Relaxed structures from a DFT study of one Ar atom on free-standing monolayer h-BN with a ten-atom hole (two fused rings) whose 8 rim atoms each carry one H; the relaxed defect's two sides differ

They can include metastable forms, forms that only their symmetry keeps from distorting, and reference structures, such as a clean host or a free molecule. Many lattices were held, and may come from another functional. Learned potentials proposed many of the starting structures, and made any amorphous part.

A sheet (43 B, 8 H and 43 N atoms), relaxed in r2SCAN+rVV10:
94
Lattice="14.9898 8.6544 0 -14.9898 8.6544 0 0 0 14" pbc="T T F"
H 2.114 1.951 6.846
B 3.151 2.546 6.9
N 3.13 3.971 6.941
N -11.829 8.268 6.918
H -12.702 8.772 6.899
B -10.621 9.015 6.929
N -10.618 10.468 6.922
H 0.621 3.02 6.961
N -6.874 3.969 7.048
N -1.88 3.956 7.031
N 0.624 4.026 6.972
N 5.623 3.972 6.978
B -8.123 4.69 7.03
B -5.628 4.692 7.046
B -3.128 4.688 7.041
B -0.626 4.692 7.006
B 1.874 4.697 6.965
B 4.378 4.697 6.973
B 6.872 4.692 7.015
N -10.608 6.124 6.985
N -8.119 6.131 7.009
N -5.624 6.132 7.032
N -3.126 6.128 7.036
N -0.63 6.135 7.017
N 1.876 6.139 6.991
N 4.374 6.136 7.001
N 6.869 6.134 7.036
B -11.858 6.846 6.956
B -9.368 6.852 6.983
B -6.873 6.853 7.015
B -4.375 6.851 7.035
B -1.877 6.852 7.033
B 0.623 6.853 7.012
B 3.123 6.857 7.005
B 5.621 6.856 7.028
N -9.368 8.296 6.959
N -6.873 8.295 7.004
N -4.376 8.292 7.035
N -1.878 8.293 7.043
N 0.622 8.295 7.029
N 3.123 8.297 7.026
N 5.621 8.298 7.046
B -8.122 9.016 6.98
B -5.625 9.014 7.023
B -3.127 9.012 7.047
B -0.627 9.011 7.044
B 1.872 9.015 7.032
B 4.371 9.018 7.04
N -8.119 10.46 6.982
N -5.624 10.456 7.031
N 1.871 10.456 7.041
N 4.37 10.459 7.045
B -9.364 11.184 6.96
B -6.871 11.18 7.015
B 3.12 11.18 7.039
B 5.618 11.18 7.048
N -6.872 12.622 7.031
N 0.615 12.617 7.05
N 3.121 12.619 7.026
N 5.621 12.62 7.033
B 1.871 13.346 7.016
B 4.372 13.341 7.015
N 1.914 14.765 6.97
H 1.042 15.268 6.959
N -3.135 1.81 7.075
H -0.884 1.89 7.054
B -4.389 2.534 7.069
B -1.896 2.528 7.053
N -4.379 3.971 7.054
N 9.361 6.133 7.083
B 8.117 6.854 7.066
B 10.612 6.85 7.111
N 8.119 8.298 7.076
N 10.623 8.304 7.105
H 12.911 8.475 7.107
B 6.869 9.018 7.063
B 9.365 9.02 7.087
B 11.852 9.032 7.098
N -3.127 10.453 7.061
N -0.628 10.453 7.058
N 6.867 10.459 7.062
N 9.361 10.461 7.076
B -4.377 11.175 7.057
B -1.878 11.169 7.071
B 0.622 11.172 7.05
B 8.112 11.182 7.063
N -4.379 12.614 7.076
N -1.874 12.613 7.093
B -5.624 13.343 7.066
B -3.131 13.337 7.105
B -0.63 13.308 7.082
H -0.631 14.504 7.1
N -3.175 14.755 7.135
H -2.305 15.26 7.154

A sheet (1 Ar, 43 B, 8 H and 43 N atoms), relaxed in r2SCAN+rVV10:
95
Lattice="14.9898 8.6544 0 -14.9898 8.6544 0 0 0 14" pbc="T T F"
N -3.125 1.809 5.33
H -0.874 1.89 5.281
B -1.885 2.527 5.321
H 0.634 3.019 5.349
H 12.921 8.472 5.302
B 11.863 9.03 5.335
B -4.378 2.532 5.378
N -4.367 3.969 5.408
N -1.868 3.955 5.364
N 0.636 4.025 5.373
B -3.117 4.686 5.403
B -0.614 4.691 5.385
B 1.886 4.695 5.422
N -3.115 6.127 5.442
N -0.618 6.133 5.429
N 1.888 6.136 5.448
B 10.625 6.848 5.427
N 8.131 8.295 5.441
N 10.635 8.302 5.382
B 9.377 9.017 5.407
N 9.373 10.459 5.402
B 8.124 11.18 5.447
N -3.162 14.753 5.449
H -2.292 15.258 5.434
H 2.125 1.947 5.469
B 3.162 2.543 5.478
N -6.862 3.966 5.468
N 3.142 3.968 5.451
N 5.635 3.969 5.492
B -8.111 4.687 5.505
B -5.616 4.69 5.453
B 4.39 4.693 5.471
B 6.884 4.69 5.489
N -8.106 6.128 5.523
N -5.612 6.13 5.48
N 4.386 6.133 5.47
N 6.881 6.132 5.473
N 9.374 6.131 5.455
B -9.355 6.849 5.543
B -4.363 6.849 5.475
B -6.861 6.851 5.51
B -1.865 6.85 5.452
B 0.635 6.851 5.454
B 3.135 6.854 5.47
B 5.634 6.854 5.474
B 8.129 6.852 5.456
N -9.356 8.294 5.542
N -6.861 8.292 5.522
N -4.363 8.29 5.501
N -1.866 8.291 5.487
N 0.635 8.292 5.487
N 3.135 8.295 5.491
N 5.633 8.295 5.479
B -10.609 9.013 5.546
B -8.11 9.014 5.53
B -5.612 9.012 5.517
B -3.115 9.01 5.503
B -0.615 9.009 5.501
B 1.884 9.013 5.503
B 4.383 9.016 5.495
B 6.882 9.015 5.464
N -10.606 10.465 5.517
N -8.107 10.458 5.524
N -5.612 10.453 5.522
N -3.115 10.451 5.518
N -0.615 10.451 5.527
N 1.884 10.453 5.528
N 4.382 10.456 5.512
N 6.88 10.457 5.471
B -9.352 11.182 5.511
B -6.859 11.178 5.517
B -4.365 11.173 5.517
B -1.866 11.167 5.526
B 0.634 11.169 5.54
B 3.133 11.177 5.532
B 5.631 11.177 5.502
N -6.86 12.62 5.501
N -4.366 12.613 5.505
N -1.861 12.611 5.529
N 5.634 12.617 5.52
B -5.611 13.341 5.488
B -3.119 13.336 5.496
B 4.385 13.338 5.546
N -10.595 6.121 5.559
B -11.845 6.843 5.578
N -11.817 8.266 5.576
H -12.689 8.769 5.581
N 0.628 12.614 5.564
N 3.134 12.616 5.554
B -0.617 13.306 5.558
B 1.884 13.343 5.572
H -0.621 14.501 5.579
N 1.928 14.762 5.592
H 1.055 15.266 5.602
Ar 10.769 9.951 8.719

A sheet (1 Ar, 43 B, 8 H and 43 N atoms), relaxed in r2SCAN+rVV10:
95
Lattice="14.9898 8.6544 0 -14.9898 8.6544 0 0 0 14" pbc="T T F"
H -12.695 8.77 5.819
N 1.921 14.761 5.842
H 1.049 15.264 5.811
N -10.603 6.123 5.943
B -11.853 6.844 5.872
N -11.822 8.266 5.851
B -10.618 9.014 5.942
B 1.875 13.344 5.933
H 2.115 1.947 6.016
B 3.152 2.544 6.034
B -8.12 4.689 6.05
N -8.116 6.13 6.031
B -9.364 6.851 5.983
N -9.364 8.296 5.984
B -8.119 9.016 6.033
N -10.616 10.466 5.998
N 1.874 10.455 6.043
B -9.362 11.183 6.044
B 0.625 11.172 6.035
B 3.123 11.179 6.028
N 0.619 12.616 5.987
N 3.124 12.618 5.978
N 5.624 12.619 6.032
B -0.626 13.309 6.024
B 4.376 13.34 5.981
H -0.628 14.505 6.004
N -3.134 1.811 6.128
H -0.883 1.891 6.108
B -4.388 2.534 6.128
B -1.895 2.529 6.124
N -6.872 3.968 6.089
N -4.377 3.971 6.124
N -1.878 3.957 6.137
N 3.132 3.968 6.09
N 5.625 3.97 6.082
B -5.626 4.693 6.103
B -3.127 4.688 6.131
B -0.624 4.692 6.141
B 1.876 4.696 6.121
B 4.38 4.694 6.095
B 6.874 4.691 6.104
N -5.622 6.132 6.094
N -3.124 6.129 6.126
N -0.628 6.135 6.129
N 1.878 6.138 6.117
N 4.376 6.135 6.11
N 6.871 6.133 6.12
N 9.364 6.132 6.135
B -6.871 6.853 6.063
B -4.373 6.851 6.11
B -1.875 6.853 6.124
B 0.625 6.853 6.118
B 3.125 6.856 6.107
B 5.623 6.855 6.114
B 8.119 6.853 6.13
B 10.615 6.85 6.142
N -6.87 8.295 6.062
N -4.373 8.292 6.107
N -1.875 8.293 6.114
N 0.625 8.294 6.1
N 3.125 8.297 6.093
N 5.623 8.297 6.11
N 8.121 8.297 6.132
N 10.625 8.304 6.139
H 12.912 8.475 6.107
B -5.622 9.014 6.089
B -3.124 9.013 6.111
B -0.624 9.012 6.098
B 1.875 9.015 6.079
B 4.373 9.018 6.089
B 6.871 9.017 6.115
B 9.367 9.019 6.134
B 11.854 9.032 6.125
N -8.117 10.46 6.05
N -5.622 10.456 6.096
N -3.124 10.454 6.109
N -0.625 10.454 6.075
N 4.372 10.458 6.061
N 6.869 10.459 6.099
N 9.363 10.461 6.127
B -6.869 11.179 6.085
B -4.374 11.176 6.109
B -1.875 11.17 6.09
B 5.62 11.18 6.064
B 8.114 11.182 6.106
N -6.87 12.622 6.106
N -4.375 12.615 6.119
N -1.87 12.614 6.084
B -5.621 13.343 6.122
B -3.128 13.338 6.119
N -3.172 14.756 6.148
H -2.301 15.261 6.15
H 0.623 3.019 6.155
N 0.626 4.025 6.151
Ar 0.392 17.08 8.189

A sheet (1 Ar, 43 B, 8 H and 43 N atoms), relaxed in r2SCAN+rVV10:
95
Lattice="14.9898 8.6544 0 -14.9898 8.6544 0 0 0 14" pbc="T T F"
Ar 14.846 8.725 5.714
H -12.697 8.771 7.433
H 1.045 15.264 7.432
B -11.855 6.844 7.501
N -11.825 8.267 7.472
N 1.917 14.76 7.472
H 2.107 1.952 7.645
N -10.606 6.123 7.585
B -9.368 6.852 7.641
N -9.368 8.297 7.632
B -10.621 9.016 7.576
N -10.621 10.469 7.642
N 0.612 12.618 7.648
N 3.119 12.618 7.635
B 1.87 13.344 7.579
B 4.371 13.34 7.644
B 3.145 2.546 7.689
N -8.12 6.132 7.724
B -8.124 9.018 7.701
N -8.122 10.462 7.724
N 1.868 10.456 7.728
B -9.368 11.185 7.713
B 0.619 11.174 7.716
B 3.118 11.18 7.707
N 5.619 12.62 7.727
B -0.633 13.312 7.698
H -0.637 14.508 7.659
N 3.124 3.969 7.786
N 5.619 3.972 7.773
B -8.126 4.691 7.767
B 4.373 4.695 7.795
B 6.868 4.693 7.824
N 4.369 6.136 7.824
B -6.876 6.855 7.774
B 3.118 6.857 7.824
B 5.617 6.856 7.846
N -6.875 8.297 7.754
N -4.379 8.295 7.838
N 0.618 8.296 7.823
N 3.118 8.297 7.801
N 5.616 8.298 7.846
B -5.627 9.016 7.796
B -3.13 9.015 7.841
B -0.631 9.014 7.82
B 1.868 9.016 7.783
B 4.367 9.019 7.802
N -5.627 10.459 7.798
N -3.13 10.456 7.824
N -0.631 10.456 7.774
N 4.366 10.459 7.761
B -6.875 11.182 7.783
B -4.379 11.179 7.826
B -1.88 11.173 7.798
B 5.615 11.181 7.781
N -6.875 12.625 7.827
N -1.875 12.618 7.795
N -6.878 3.97 7.86
B -5.633 4.695 7.899
B 1.869 4.695 7.865
N -5.628 6.134 7.851
N -3.131 6.132 7.929
N -0.634 6.136 7.928
N 1.871 6.138 7.851
N 6.865 6.135 7.866
N 9.358 6.134 7.941
B -4.379 6.854 7.873
B -1.881 6.855 7.909
B 0.618 6.854 7.87
B 8.112 6.855 7.92
N -1.881 8.295 7.859
N 8.113 8.299 7.942
B 6.864 9.019 7.883
N 6.862 10.461 7.859
B 8.106 11.184 7.904
N -4.38 12.618 7.86
B -5.627 13.346 7.879
B -3.132 13.342 7.878
B -4.397 2.538 8.043
H 0.618 3.019 7.986
N -4.385 3.975 7.987
N 0.62 4.025 7.958
B -3.134 4.692 7.994
B -0.631 4.694 7.991
B 10.609 6.852 8.007
B 9.359 9.022 8.006
N 9.354 10.464 7.994
N -3.176 14.758 7.979
H -2.306 15.262 8.009
N -1.886 3.961 8.062
N 10.616 8.306 8.075
N -3.146 1.816 8.151
B -1.906 2.536 8.172
B 11.84 9.037 8.179
H -0.896 1.904 8.278
H 12.893 8.478 8.286

A sheet (43 B, 8 H and 43 N atoms), relaxed in r2SCAN+rVV10:
94
Lattice="14.9898 8.6544 0 -14.9898 8.6544 0 0 0 14" pbc="T T F"
B -11.853 6.843 6.742
N -11.823 8.266 6.708
H -12.694 8.77 6.667
N 1.919 14.76 6.714
H 1.047 15.263 6.673
N -10.604 6.122 6.829
B -10.619 9.015 6.816
B 1.873 13.344 6.822
H 2.111 1.951 6.884
B 3.148 2.545 6.924
B -9.366 6.851 6.883
N -9.366 8.296 6.874
B -8.122 9.016 6.943
N -10.619 10.468 6.88
B -9.365 11.184 6.949
B 3.121 11.18 6.946
N 0.615 12.617 6.89
N 3.122 12.617 6.879
B -0.63 13.31 6.935
B 4.374 13.34 6.885
H -0.634 14.505 6.897
N 3.128 3.968 7.015
N 5.622 3.97 7.004
B -8.123 4.69 6.995
B 4.376 4.695 7.023
B 6.871 4.691 7.048
N -8.118 6.131 6.96
B -6.873 6.853 7.008
N -6.873 8.295 6.994
N 3.122 8.297 7.033
B -5.625 9.015 7.033
B 1.871 9.016 7.019
B 4.37 9.018 7.031
N -8.12 10.46 6.964
N -5.625 10.456 7.036
N -0.628 10.455 7.01
N 1.871 10.456 6.968
N 4.37 10.459 6.994
B -6.872 11.18 7.018
B -1.878 11.171 7.031
B 0.622 11.173 6.956
B 5.618 11.18 7.008
N -1.873 12.616 7.025
N 5.622 12.619 6.96
N -6.875 3.969 7.072
B -5.63 4.694 7.107
B 1.873 4.695 7.086
N -5.625 6.133 7.074
N -3.128 6.13 7.14
N -0.631 6.136 7.138
N 1.875 6.138 7.076
N 4.372 6.135 7.051
N 6.868 6.133 7.082
N 9.361 6.133 7.141
B -4.376 6.852 7.096
B -1.878 6.854 7.124
B 0.622 6.853 7.092
B 3.122 6.856 7.052
B 5.62 6.856 7.067
B 8.116 6.854 7.124
N -4.376 8.293 7.07
N -1.878 8.294 7.085
N 0.622 8.295 7.054
N 5.62 8.297 7.066
N 8.117 8.298 7.14
B -3.127 9.014 7.072
B -0.627 9.013 7.051
B 6.868 9.018 7.094
N -3.127 10.454 7.058
N 6.866 10.459 7.072
B -4.377 11.176 7.058
B 8.11 11.183 7.106
N -6.873 12.622 7.054
N -4.378 12.616 7.082
B -5.624 13.343 7.096
B -3.13 13.339 7.093
B -4.392 2.536 7.207
H 0.622 3.02 7.187
N -4.381 3.973 7.173
N -1.881 3.959 7.227
N 0.624 4.026 7.167
B -3.13 4.69 7.182
B -0.626 4.693 7.184
B 10.612 6.85 7.186
N 10.621 8.304 7.228
B 9.363 9.02 7.182
N 9.359 10.462 7.173
N -3.175 14.755 7.171
H -2.304 15.26 7.191
N -3.139 1.812 7.27
H -0.888 1.894 7.333
B -1.9 2.531 7.282
H 12.906 8.476 7.333
B 11.848 9.034 7.282
